Relaxed point defects in LaC2BrO6 (C2/c)

Each is one defect in a periodic cell, named by the atoms that it adds and removes. Nearby atoms may have rearranged, and its site needn't be the most stable one. Unless it was free, the lattice is the bulk crystal's, which may come from another functional.

One La vacancy (Br8C16La7O48, charge -3), loosely relaxed in r2SCAN:
79
Lattice="-9.6869 0 0.0671 4.4637 -9.3216 -6.5232 -4.4637 -9.3216 6.5232" pbc="T T T"
C 0.728 -10.795 -5.2
Br -1.491 -8.295 -4.866
C -3.728 -10.798 -4.523
O 1.769 -6.66 -4.387
O -2.922 -11.73 -4.259
O 1.088 -10.459 -4.042
O -4.305 -10.089 -3.551
O 0.204 -5.281 -3.447
O -0.663 -8.43 -2.982
O -5.487 -13.169 -2.934
O -1.712 -13.338 -2.396
O -6.708 -8.511 -2.413
O -1.987 -3.763 -2.429
C -6.013 -12.623 -1.852
O -6.912 -11.758 -1.859
C -1.253 -7.971 -1.889
O -2.169 -7.119 -1.907
La 1.181 -9.935 -1.767
C -6.173 -3.396 -1.848
Br -3.659 -10.282 -1.749
La -3.808 -5.395 -1.711
Br -8.426 -14.85 -1.557
Br 0.971 -5.527 -1.644
La -3.647 -14.713 -1.489
C -1.28 -12.714 -1.354
O -0.401 -11.835 -1.35
C -6.216 -8.015 -1.361
O -5.287 -16.439 -1.292
O -5.304 -7.144 -1.317
C -1.444 -3.302 -1.349
O -0.543 -2.44 -1.34
O -5.467 -13.085 -0.774
O -0.751 -8.486 -0.825
O -5.742 -4.021 -0.806
O -1.927 -13.123 -0.261
O -1.976 -3.848 -0.269
O -6.794 -17.756 -0.219
O -6.784 -8.493 -0.242
O -7.662 -14.6 0.247
O -2.859 -10.144 0.408
O -7.832 -5.502 0.435
O -3.145 -0.775 0.351
O -8.925 -10.109 0.739
O -4.031 -5.564 0.718
O -8.538 -1.137 0.838
O -4.133 -14.715 0.918
O -4.56 -2.392 1.066
O -9.218 -15.993 1.186
C -8.324 -15.194 1.304
O -4.389 -11.438 1.452
C -3.455 -10.594 1.474
O -9.299 -6.881 1.465
C -8.392 -6.021 1.503
Br -1.116 -12.96 1.628
La -1.12 -8.724 1.63
Br -1.117 -3.687 1.627
La -5.957 -13.181 1.657
Br -5.959 -8.33 1.661
La -5.962 -4.207 1.66
C -8.462 -10.596 1.846
C -3.529 -6.021 1.821
O -7.53 -11.442 1.868
O -2.625 -6.884 1.856
C -3.592 -15.188 2.019
O -7.783 -14.72 2.404
O -2.992 -10.113 2.584
O -7.888 -5.571 2.607
O -9.059 -10.147 2.913
O -4.091 -5.503 2.888
O -9.989 -13.126 3.582
O -5.132 -8.49 3.566
O -11.172 -8.48 4.149
O -6.61 -7.142 4.643
O -11.517 -11.84 4.672
C -5.701 -8.016 4.686
Br -8.269 -10.291 5.077
La -13.095 -9.944 5.089
C -10.667 -7.969 5.213
O -5.213 -8.518 5.737

One La vacancy (Br8C16La7O48, charge -2, atomic moments summing to 0.9 μB), relaxed in r2SCAN:
79
Lattice="-9.6869 0 0.0671 4.4637 -9.3216 -6.5232 -4.4637 -9.3216 6.5232" pbc="T T T"
O -4.089 -10.432 -5.665
C 0.751 -10.771 -5.218
Br -1.494 -8.299 -4.862
C -3.745 -10.775 -4.503
O 1.787 -6.676 -4.373
O -2.934 -11.704 -4.241
O 1.108 -10.431 -4.06
O -4.33 -10.075 -3.53
O 0.203 -5.339 -3.441
O -0.666 -8.429 -2.979
O -5.499 -13.177 -2.926
O -1.728 -13.341 -2.4
O -6.762 -8.461 -2.401
O -1.953 -3.766 -2.435
O -6.931 -11.759 -1.865
C -1.262 -7.973 -1.888
O -2.17 -7.113 -1.903
C -6.035 -12.625 -1.85
La 1.126 -9.974 -1.786
C -6.159 -3.405 -1.848
Br -3.682 -10.273 -1.729
La -3.771 -5.359 -1.684
Br -8.456 -14.869 -1.629
Br 0.999 -5.545 -1.57
La -3.685 -14.687 -1.518
C -1.295 -12.725 -1.354
O -0.412 -11.848 -1.355
C -6.238 -7.963 -1.362
O -5.282 -16.434 -1.296
O -5.328 -7.1 -1.343
C -1.422 -3.302 -1.348
O -0.525 -2.437 -1.33
O -5.497 -13.087 -0.765
O -0.771 -8.5 -0.825
O -5.724 -4.02 -0.801
O -1.936 -13.136 -0.262
O -1.964 -3.85 -0.274
O -6.782 -17.754 -0.22
O -6.791 -8.449 -0.244
O -7.658 -14.657 0.24
O -3.121 -0.762 0.328
O -2.87 -10.158 0.422
O -7.837 -5.474 0.418
O -8.913 -10.119 0.731
O -4.049 -5.582 0.746
O -4.082 -14.747 0.918
O -4.542 -2.366 1.052
O -9.217 -16.021 1.176
C -8.31 -15.204 1.281
O -9.304 -6.876 1.431
O -4.391 -11.463 1.472
C -3.461 -10.611 1.489
C -8.399 -6.022 1.484
Br -1.117 -12.975 1.628
La -1.12 -8.748 1.632
Br -1.119 -3.693 1.629
La -5.956 -13.196 1.661
Br -5.965 -8.362 1.658
La -5.962 -4.144 1.658
C -8.461 -10.617 1.838
C -3.525 -6.026 1.839
O -7.54 -11.477 1.856
O -2.623 -6.883 1.89
C -3.598 -15.196 2.042
O -7.83 -14.749 2.404
O -3 -10.123 2.596
O -7.872 -5.584 2.578
O -9.054 -10.163 2.904
O -4.088 -5.481 2.906
O -9.984 -13.141 3.582
O -5.139 -8.46 3.555
O -11.15 -8.494 4.148
O -11.504 -11.85 4.675
C -5.687 -7.97 4.674
O -6.594 -7.104 4.657
Br -8.245 -10.282 5.056
La -13.039 -9.973 5.107
C -10.654 -7.972 5.211
O -5.161 -8.468 5.713

One La vacancy (Br8C16La7O48, charge -4, atomic moments summing to 0.8 μB), loosely relaxed in r2SCAN:
79
Lattice="-9.6869 0 0.0671 4.4637 -9.3216 -6.5232 -4.4637 -9.3216 6.5232" pbc="T T T"
C 0.687 -10.784 -5.2
Br -1.5 -8.289 -4.86
C -3.682 -10.782 -4.523
O -2.83 -11.669 -4.262
O 1.862 -6.664 -4.33
O 1.095 -10.504 -4.038
O -4.231 -10.033 -3.565
O 0.241 -5.32 -3.438
O -0.619 -8.429 -2.995
O -5.024 -12.9 -2.702
O -1.936 -3.87 -2.577
O -1.698 -13.353 -2.389
O -6.69 -8.515 -2.415
C -1.2 -7.979 -1.893
O -2.11 -7.118 -1.889
O -6.702 -11.685 -1.765
Br -3.59 -10.218 -1.763
C -6.187 -3.405 -1.846
C -5.782 -12.552 -1.73
La -8.426 -10.024 -1.706
La -3.782 -5.371 -1.72
Br -8.427 -14.845 -1.581
Br 0.975 -5.528 -1.623
La -3.678 -14.689 -1.476
C -1.673 -3.228 -1.471
C -1.268 -12.727 -1.353
C -6.203 -8.014 -1.363
O -0.752 -2.363 -1.436
O -5.343 -16.441 -1.311
O -0.369 -11.867 -1.346
O -5.298 -7.141 -1.312
O -0.697 -8.514 -0.839
O -5.76 -4.033 -0.81
O -5.52 -13.196 -0.625
O -2.431 -3.575 -0.5
O -1.932 -13.107 -0.258
O -6.833 -17.751 -0.207
O -6.776 -8.501 -0.246
O -7.702 -14.644 0.236
O -2.851 -10.131 0.415
O -3.228 -0.715 0.365
O -7.833 -5.503 0.454
O -8.912 -10.134 0.74
O -4.039 -5.583 0.704
O -8.552 -1.181 0.838
O -4.075 -14.796 0.94
O -9.319 -15.988 1.132
O -4.63 -2.346 1.06
C -8.393 -15.23 1.277
O -4.386 -11.458 1.42
C -3.462 -10.609 1.467
O -9.28 -6.911 1.478
C -8.389 -6.033 1.518
La -5.962 -13.27 1.65
Br -1.116 -12.946 1.628
La -1.121 -8.731 1.632
Br -5.958 -8.342 1.661
La -5.96 -4.206 1.66
Br -10.801 -3.717 1.696
O -2.641 -6.91 1.843
C -3.532 -6.031 1.804
O -7.535 -11.46 1.903
C -8.458 -10.609 1.857
C -3.527 -15.228 2.048
O -7.844 -14.8 2.386
O -3.007 -10.139 2.585
O -7.88 -5.589 2.619
O -9.071 -10.131 2.908
O -4.089 -5.503 2.869
O -9.987 -13.105 3.582
O -5.141 -8.5 3.569
O -11.223 -8.51 4.158
O -6.619 -7.143 4.638
O -11.55 -11.866 4.671
C -5.715 -8.018 4.687
La -3.484 -10.023 5.022
Br -8.328 -10.212 5.084
C -10.718 -7.979 5.213
O -5.231 -8.522 5.74

One C vacancy (Br8C15La8O48, charge -2), loosely relaxed in r2SCAN:
79
Lattice="-9.6869 0 0.0671 4.4637 -9.3216 -6.5232 -4.4637 -9.3216 6.5232" pbc="T T T"
O -4.334 -10.108 -5.666
C 0.996 -10.664 -5.127
Br -1.445 -8.392 -4.873
La -6.25 -8.588 -4.844
C -3.869 -10.632 -4.588
O -2.979 -11.504 -4.543
O 1.785 -6.864 -4.497
O 1.531 -10.204 -4.05
O -4.483 -10.14 -3.512
O 0.34 -5.439 -3.477
O -0.637 -8.569 -2.994
O -5.425 -13.127 -2.78
O -1.823 -13.199 -2.475
O -6.687 -8.564 -2.412
O -1.742 -3.615 -2.263
C -1.214 -8.049 -1.912
O -2.132 -7.22 -1.928
La -3.689 -5.309 -1.883
C -6.164 -3.279 -1.894
C -6.104 -12.754 -1.72
O -7.001 -11.875 -1.737
Br -3.698 -10.278 -1.62
La -8.524 -10.053 -1.564
Br -8.547 -5.621 -1.56
La -3.715 -14.635 -1.549
Br 0.868 -15.276 -1.408
C -1.355 -12.676 -1.396
O -0.433 -11.829 -1.372
O -5.277 -16.415 -1.281
C -6.2 -8.016 -1.347
O -5.311 -7.153 -1.332
C -1.213 -3.227 -1.175
O -0.281 -2.402 -1.084
O -0.671 -8.52 -0.834
O -5.65 -3.768 -0.831
O -5.736 -13.364 -0.645
O -6.69 -17.881 -0.282
O -1.984 -13.115 -0.321
O -6.807 -8.496 -0.262
O -1.795 -3.807 -0.125
O -2.884 -10.076 0.289
O -2.927 -0.807 0.314
O -7.715 -5.484 0.366
O -8.399 -15.495 0.516
O -4.04 -5.415 0.622
O -4.041 -14.817 0.884
O -8.967 -10.107 0.879
O -9.294 -16.359 1.162
O -4.403 -11.414 1.324
C -3.497 -10.569 1.363
O -9.239 -6.799 1.413
C -8.318 -5.954 1.445
O -4.369 -2.207 1.371
Br -1.154 -12.972 1.623
La -1.161 -8.562 1.586
Br -6.001 -8.34 1.621
La -5.886 -4.04 1.6
O -2.738 -6.846 1.748
C -3.633 -5.945 1.731
Br -10.719 -3.655 1.743
La -6.021 -13.325 1.831
C -3.553 -15.302 1.966
O -7.518 -11.381 2.024
C -8.454 -10.569 1.975
O -3.004 -10.058 2.45
O -7.829 -5.457 2.527
O -7.558 -14.489 2.63
O -4.222 -5.498 2.792
O -9.064 -10.065 3.044
O -10.074 -13.131 3.537
O -5.225 -8.539 3.521
O -11.145 -8.4 4.083
O -11.513 -11.721 4.589
C -5.839 -8.085 4.604
O -6.74 -7.222 4.59
Br -8.237 -10.251 4.942
La -13.009 -9.88 4.95
C -10.625 -7.97 5.185
O -5.371 -8.628 5.674

One C vacancy (Br8C15La8O48, charge -1, atomic moments summing to 0.8 μB), loosely relaxed in r2SCAN:
79
Lattice="-9.6869 0 0.0671 4.4637 -9.3216 -6.5232 -4.4637 -9.3216 6.5232" pbc="T T T"
O -4.374 -9.98 -5.66
C 0.983 -10.687 -5.121
La 3.302 -8.753 -4.902
Br -1.419 -8.41 -4.867
O -3.033 -11.446 -4.607
C -3.913 -10.565 -4.6
O 1.864 -6.873 -4.542
O 1.499 -10.231 -4.023
O -4.528 -10.122 -3.512
O 0.38 -5.509 -3.49
O -0.622 -8.568 -2.984
O -5.43 -13.108 -2.749
O -1.864 -13.163 -2.487
O -6.704 -8.574 -2.417
O -1.707 -3.688 -2.234
O -2.123 -7.199 -1.953
C -1.213 -8.037 -1.916
La -3.702 -5.307 -1.893
C -6.157 -3.305 -1.903
C -6.115 -12.75 -1.685
O -7.013 -11.873 -1.702
Br 0.89 -15.203 -1.623
La -3.74 -14.636 -1.556
Br -3.711 -10.264 -1.596
Br -8.516 -5.646 -1.555
La -8.536 -10.065 -1.521
C -1.382 -12.661 -1.403
O -0.457 -11.821 -1.37
C -6.187 -8.024 -1.362
O -5.294 -7.166 -1.377
O -5.277 -16.438 -1.297
C -1.213 -3.267 -1.136
O -0.3 -2.418 -1.045
O -0.689 -8.511 -0.831
O -5.633 -3.794 -0.843
O -5.752 -13.376 -0.618
O -6.684 -17.904 -0.284
O -1.994 -13.123 -0.327
O -6.775 -8.501 -0.265
O -1.806 -3.83 -0.091
O -2.894 -10.063 0.277
O -2.902 -0.843 0.339
O -8.366 -15.717 0.401
O -7.717 -5.486 0.364
O -4.086 -5.429 0.679
O -4.016 -14.849 0.875
O -8.963 -10.114 0.905
O -9.361 -16.107 1.11
O -4.4 -11.417 1.313
C -3.5 -10.571 1.354
O -9.242 -6.806 1.405
C -8.323 -5.961 1.441
O -4.396 -2.208 1.362
Br -1.158 -12.983 1.612
La -1.15 -8.556 1.592
Br -5.978 -8.345 1.623
La -5.96 -3.993 1.582
La -5.97 -13.334 1.845
O -2.722 -6.791 1.828
C -3.607 -5.898 1.774
Br -10.717 -3.65 1.787
C -3.509 -15.333 1.945
O -7.487 -11.378 2.042
C -8.421 -10.572 1.987
O -2.996 -10.063 2.435
O -7.836 -5.462 2.523
O -7.602 -14.456 2.584
O -4.161 -5.354 2.841
O -9.03 -10.049 3.06
O -10.068 -13.143 3.526
O -5.211 -8.549 3.559
O -11.159 -8.429 4.084
O -11.516 -11.753 4.592
C -5.804 -8.059 4.636
O -6.711 -7.205 4.618
Br -8.226 -10.255 4.887
La -13.008 -9.927 4.945
C -10.623 -7.997 5.18
O -5.3 -8.562 5.718

One Br vacancy (Br7C16La8O48, charge -1), loosely relaxed in r2SCAN:
79
Lattice="-9.6869 0 0.0671 4.4637 -9.3216 -6.5232 -4.4637 -9.3216 6.5232" pbc="T T T"
O -4.477 -10.121 -5.648
C 0.989 -10.617 -5.159
La 3.346 -8.612 -4.889
Br -1.493 -8.345 -4.859
C -3.978 -10.615 -4.562
O 1.822 -6.777 -4.579
O -3.079 -11.476 -4.53
O 1.487 -10.129 -4.071
O -4.563 -10.099 -3.489
O 0.321 -5.428 -3.52
O -0.688 -8.499 -2.955
O -5.503 -13.173 -2.93
O -1.843 -13.228 -2.519
O -6.764 -8.533 -2.393
O -1.872 -3.846 -2.43
O -7.011 -11.838 -1.869
C -1.275 -7.987 -1.877
O -2.174 -7.127 -1.905
C -6.092 -12.684 -1.848
C -5.994 -3.343 -1.806
Br 1.107 -14.926 -1.658
La -3.629 -14.629 -1.576
Br -3.761 -10.253 -1.578
La 1.037 -10.082 -1.648
La -3.816 -5.307 -1.636
Br -8.562 -5.604 -1.539
C -1.456 -12.666 -1.39
O -0.563 -11.756 -1.439
O -5.276 -16.45 -1.291
C -6.245 -8.038 -1.318
O -5.344 -7.173 -1.306
C -1.359 -3.362 -1.349
O -0.438 -2.518 -1.327
O -5.583 -13.172 -0.768
O -0.769 -8.491 -0.797
O -5.617 -3.914 -0.677
O -2.035 -13.088 -0.342
O -1.945 -3.853 -0.267
O -6.762 -17.823 -0.243
O -6.807 -8.552 -0.232
O -7.778 -14.751 0.327
O -2.946 -10.096 0.311
O -2.891 -0.776 0.292
O -7.771 -5.48 0.352
O -4.102 -14.805 0.845
O -4.089 -5.517 0.823
O -9.017 -10.24 0.868
O -4.375 -2.156 1.329
O -9.278 -16.1 1.382
C -8.35 -15.263 1.404
O -4.386 -11.509 1.364
C -3.467 -10.667 1.384
O -9.24 -6.869 1.391
C -8.34 -6.004 1.429
La -5.96 -13.301 1.669
La -10.8 -8.651 1.705
Br -5.956 -8.393 1.663
La -5.96 -3.984 1.666
Br -10.801 -3.708 1.696
C -3.568 -15.261 1.927
C -8.448 -10.667 1.948
O -2.68 -6.868 1.936
C -3.579 -6.001 1.899
O -7.529 -11.509 1.966
O -7.814 -14.81 2.487
O -2.901 -10.242 2.466
O -7.83 -5.524 2.507
O -8.969 -10.093 3.02
O -4.153 -5.478 2.974
O -5.106 -8.55 3.559
O -9.872 -13.078 3.67
O -11.15 -8.488 4.124
C -5.672 -8.038 4.645
O -6.57 -7.171 4.633
O -11.348 -11.752 4.768
Br -8.165 -10.249 4.911
La -12.952 -10.089 4.968
C -10.64 -7.987 5.203
O -5.157 -8.536 5.72

One O vacancy (Br8C16La8O47, charge +2), loosely relaxed in r2SCAN:
79
Lattice="-9.6869 0 0.0671 4.4637 -9.3216 -6.5232 -4.4637 -9.3216 6.5232" pbc="T T T"
O -4.433 -10.124 -5.643
La 3.402 -8.588 -5.065
C 1.072 -10.525 -5.003
Br -1.551 -8.376 -4.878
O 0.166 -11.38 -4.818
C -3.988 -10.585 -4.518
O 1.808 -6.901 -4.454
O -3.093 -11.448 -4.421
O 1.656 -9.936 -3.981
O -4.617 -10.038 -3.48
O 0.319 -5.48 -3.491
O -0.754 -8.548 -2.972
O -5.569 -13.168 -2.907
O -1.917 -13.257 -2.355
O -1.762 -3.772 -2.435
O -5.454 -7.111 -1.974
O -7.041 -11.783 -1.853
C -1.279 -8.015 -1.882
O -2.166 -7.135 -1.873
C -6.13 -12.634 -1.828
La 0.779 -10.289 -1.75
C -6.021 -3.389 -1.815
Br 1.123 -14.92 -1.649
La -3.822 -14.699 -1.597
Br -3.778 -10.193 -1.557
Br -8.542 -5.62 -1.574
La -3.54 -5.201 -1.606
C -6.203 -7.796 -1.403
O -5.307 -16.486 -1.276
C -1.294 -3.295 -1.32
O -0.389 -2.445 -1.262
C -1.474 -12.837 -1.227
O -0.566 -11.974 -1.126
O -6.948 -8.52 -0.87
O -5.589 -13.101 -0.753
O -0.745 -8.519 -0.816
O -5.453 -3.81 -0.736
O -6.804 -17.849 -0.251
O -1.908 -3.804 -0.269
O -2.055 -13.36 -0.178
O -7.751 -14.725 0.303
O -2.937 -10.049 0.306
O -7.627 -5.524 0.339
O -2.91 -0.81 0.373
O -8.877 -10.11 0.838
O -4.212 -5.595 0.758
O -4.079 -14.941 0.874
O -9.209 -16.11 1.365
C -8.305 -15.247 1.387
O -4.385 -11.443 1.376
C -3.473 -10.592 1.393
O -9.176 -6.806 1.403
C -8.262 -5.951 1.42
La -5.887 -13.282 1.664
La -10.779 -8.561 1.687
La -5.931 -3.902 1.698
Br -10.852 -13.141 1.79
Br -10.807 -3.682 1.758
C -8.395 -10.642 1.91
Br -6.059 -8.365 1.889
O -2.741 -6.869 1.882
C -3.656 -6.02 1.854
C -3.569 -15.368 1.974
O -7.525 -11.526 1.956
O -7.78 -14.773 2.47
O -2.922 -10.129 2.464
O -7.799 -5.414 2.5
O -4.193 -5.471 2.93
O -8.973 -10.11 3.001
O -5.236 -8.65 3.501
O -9.941 -13.242 3.626
O -11.154 -8.509 4.111
C -5.762 -8.051 4.622
O -6.659 -7.219 4.6
O -11.418 -11.886 4.687
Br -8.236 -10.304 4.855
La -12.893 -10.105 4.975
C -10.674 -8.021 5.203
O -5.124 -8.526 5.618

One interstitial La atom (Br8C16La9O48, charge +3), loosely relaxed in r2SCAN:
81
Lattice="-9.6869 0 0.0671 4.4637 -9.3216 -6.5232 -4.4637 -9.3216 6.5232" pbc="T T T"
O -4.5 -10.246 -5.688
C 0.969 -10.639 -5.079
Br -1.596 -8.414 -4.915
La -6.305 -8.717 -4.79
O -3.035 -11.543 -4.577
C -3.916 -10.663 -4.612
O 1.857 -6.853 -4.531
O 1.465 -10.152 -3.992
O -4.426 -10.068 -3.539
O 0.472 -5.419 -3.437
O -0.79 -8.562 -2.825
O -5.717 -13.383 -2.703
O -1.858 -13.247 -2.452
O -6.718 -8.629 -2.326
La -4.22 -5.534 -2.064
O -2.018 -4.186 -2.041
O -2.138 -6.967 -1.918
C -6.164 -3.313 -1.878
C -1.27 -7.91 -1.835
Br 0.952 -15.115 -1.654
Br -3.609 -10.189 -1.668
Br -8.324 -5.655 -1.67
C -1.212 -3.217 -1.658
C -6.208 -12.741 -1.568
O -7.033 -11.837 -1.64
La 1.01 -10.028 -1.56
La -3.689 -14.781 -1.496
C -1.397 -12.693 -1.395
O -0.489 -11.844 -1.347
O -5.354 -16.524 -1.243
C -6.272 -8.172 -1.206
O -5.362 -7.306 -1.125
O -5.644 -3.904 -0.848
O -0.734 -8.147 -0.663
O -5.636 -13.275 -0.58
O -0.878 -3.143 -0.425
O -2.04 -13.145 -0.308
O -6.827 -17.904 -0.177
O -6.893 -8.657 -0.159
La -1.168 -5.596 -0.053
O -7.936 -14.824 0.115
O -2.808 -10.002 0.259
O -7.64 -5.552 0.434
O -2.926 -0.783 0.371
O -3.636 -5.337 0.472
O -4.1 -14.845 0.945
O -8.959 -10.246 0.933
O -4.388 -11.37 1.099
C -8.388 -15.237 1.292
C -3.477 -10.541 1.263
O -4.359 -2.213 1.399
O -9.311 -16.05 1.517
Br -1.268 -12.948 1.508
O -9.273 -6.732 1.48
C -8.231 -5.984 1.522
C -3.479 -5.974 1.617
La -5.911 -3.981 1.628
O -2.46 -6.761 1.706
Br -6.063 -8.472 1.764
La -5.783 -13.094 1.903
La -10.756 -8.836 1.859
C -3.499 -15.319 1.962
C -8.461 -10.727 2.031
O -7.578 -11.603 2.071
O -7.715 -14.671 2.239
Br -10.668 -3.409 2.176
O -3.05 -10.128 2.418
O -4.271 -5.712 2.573
O -7.75 -5.529 2.605
O -9.026 -10.205 3.105
O -10.097 -13.064 3.513
O -5.23 -8.578 3.617
O -5.14 -11.796 3.973
O -11.271 -8.539 4.199
O -11.532 -11.781 4.711
C -5.791 -8.092 4.709
O -6.718 -7.26 4.714
La -3.483 -10.085 4.855
Br -8.192 -10.317 5.035
C -10.718 -8.052 5.261
O -5.241 -8.565 5.779

One interstitial C atom (Br8C17La8O48, charge -2), relaxed in r2SCAN:
81
Lattice="-9.6869 0 0.0671 4.4637 -9.3216 -6.5232 -4.4637 -9.3216 6.5232" pbc="T T T"
O -4.614 -10.241 -5.702
C 0.966 -10.605 -5.165
La 3.288 -8.585 -4.929
Br -1.506 -8.329 -4.934
O 1.761 -6.832 -4.674
O -3.049 -11.435 -4.626
C -3.967 -10.588 -4.63
O 1.625 -10.298 -4.083
O -4.397 -9.932 -3.568
O 0.418 -5.323 -3.648
O -0.633 -8.521 -3.063
O -5.025 -12.62 -2.641
O -1.909 -3.892 -2.579
O -1.834 -13.079 -2.423
O -6.757 -8.369 -2.422
C -1.223 -8.036 -1.98
O -2.168 -7.225 -2
C -6.151 -3.413 -1.85
C -5.858 -12.484 -1.692
Br -3.57 -10.149 -1.662
Br 1.037 -14.917 -1.583
La -3.761 -14.589 -1.606
O -6.771 -11.595 -1.647
La -8.471 -10.03 -1.574
La -3.68 -5.313 -1.592
C -1.686 -3.122 -1.538
O -5.402 -16.413 -1.382
C -1.304 -12.633 -1.345
O -0.366 -11.809 -1.306
C -6.119 -8.036 -1.342
O -5.203 -7.194 -1.311
O -0.677 -8.502 -0.9
Br 0.191 -5.443 -0.937
O -5.63 -3.875 -0.767
O -5.746 -13.338 -0.711
O -2.411 -3.364 -0.526
O -6.851 -17.793 -0.286
O -1.891 -13.146 -0.27
O -6.572 -8.712 -0.298
O -7.819 -14.77 0.327
O -2.785 -10.062 0.252
O -3.076 -0.609 0.311
O -7.08 -5.968 0.627
C -0.788 -5.913 0.565
O -4.082 -14.832 0.705
O -8.936 -10.136 0.836
O -4.037 -5.502 0.842
O -4.263 -11.519 1.191
C -3.382 -10.636 1.294
O -4.426 -2.117 1.347
O -9.277 -16.145 1.398
C -8.367 -15.292 1.416
Br -5.823 -8.564 1.62
La -1.071 -8.461 1.554
C -7.858 -6.199 1.603
La -5.865 -13.324 1.653
Br -10.775 -13.028 1.678
O -8.702 -7.158 1.658
La -5.949 -3.965 1.67
C -3.578 -15.23 1.846
Br -10.659 -4.496 1.814
C -8.447 -10.614 1.93
O -7.546 -11.466 2.008
C -3.707 -6.047 1.963
O -2.965 -7.041 2.087
O -2.916 -10.18 2.403
O -7.824 -14.821 2.479
O -7.813 -5.338 2.589
O -9.076 -10.077 2.983
O -4.273 -5.444 3.001
O -9.988 -13.191 3.6
O -5.134 -8.623 3.56
O -11.231 -8.519 4.079
O -6.62 -7.164 4.49
O -11.588 -11.948 4.643
C -5.728 -8.024 4.592
La -3.419 -10.068 4.833
O -5.237 -11.554 4.911
Br -8.344 -10.144 4.876
C -10.742 -7.977 5.142
O -5.223 -8.447 5.705

One interstitial C atom (Br8C17La8O48, charge -4), loosely relaxed in r2SCAN:
81
Lattice="-9.6869 0 0.0671 4.4637 -9.3216 -6.5232 -4.4637 -9.3216 6.5232" pbc="T T T"
O -4.581 -10.166 -5.724
C 1.031 -10.612 -5.156
Br -1.453 -8.443 -4.97
La 3.318 -8.576 -4.908
O 1.716 -6.879 -4.788
O -3.087 -11.43 -4.642
C -4.005 -10.579 -4.637
O 1.679 -10.294 -4.07
O 0.28 -5.488 -3.734
O -4.487 -9.996 -3.564
O -0.597 -8.697 -3.134
O -5.11 -12.64 -2.686
O -1.881 -12.988 -2.488
O -6.722 -8.301 -2.41
O -2.291 -7.525 -2.202
C -1.291 -8.242 -2.082
C -6.029 -3.389 -1.849
La -3.775 -14.538 -1.71
C -5.909 -12.5 -1.712
O -6.807 -11.596 -1.635
Br -3.679 -10.216 -1.581
La -8.458 -9.996 -1.576
Br 0.983 -14.915 -1.482
C -1.585 -3.007 -1.523
C -1.344 -12.57 -1.396
O -0.369 -11.781 -1.365
O -5.321 -16.424 -1.338
C -6.083 -7.991 -1.318
La -3.294 -5.417 -1.285
O -5.141 -7.199 -1.242
O -0.781 -8.672 -0.977
Br -0.142 -5.619 -0.992
O -5.422 -3.845 -0.814
O -5.779 -13.346 -0.726
O -2.178 -3.236 -0.435
O -6.815 -17.806 -0.327
O -1.94 -13.056 -0.327
O -6.597 -8.681 -0.292
O -2.899 -10.041 0.265
C -1.513 -6.121 0.332
O -3.02 -0.611 0.323
O -7.774 -14.812 0.462
O -7.145 -5.806 0.471
O -4.017 -14.743 0.623
O -8.996 -10.075 0.823
O -4.236 -5.598 1.031
O -4.321 -11.522 1.24
C -3.445 -10.632 1.327
O -4.356 -2.132 1.357
La -1.084 -8.254 1.495
O -8.609 -7.184 1.51
C -7.849 -6.175 1.468
O -9.224 -16.16 1.565
C -8.29 -15.322 1.573
Br -5.897 -8.58 1.62
La -5.979 -3.931 1.613
C -3.623 -15.272 1.747
La -5.91 -13.341 1.67
Br -10.799 -12.977 1.721
O -7.58 -11.462 1.877
C -8.465 -10.587 1.878
Br -10.853 -4.974 1.988
C -3.876 -6.135 2.149
O -3.231 -7.184 2.289
O -2.94 -10.183 2.412
O -7.717 -5.41 2.538
O -7.718 -14.872 2.622
O -9.028 -10.06 2.971
O -4.358 -5.438 3.184
O -9.979 -13.186 3.552
O -5.236 -8.688 3.592
O -6.475 -12.961 3.938
O -11.155 -8.458 4.038
C -5.753 -8.037 4.627
O -6.641 -7.17 4.553
O -11.455 -11.895 4.728
Br -8.283 -10.158 4.838
La -3.347 -10.013 4.815
O -5.053 -11.522 4.863
C -10.68 -7.967 5.125
O -5.18 -8.416 5.726
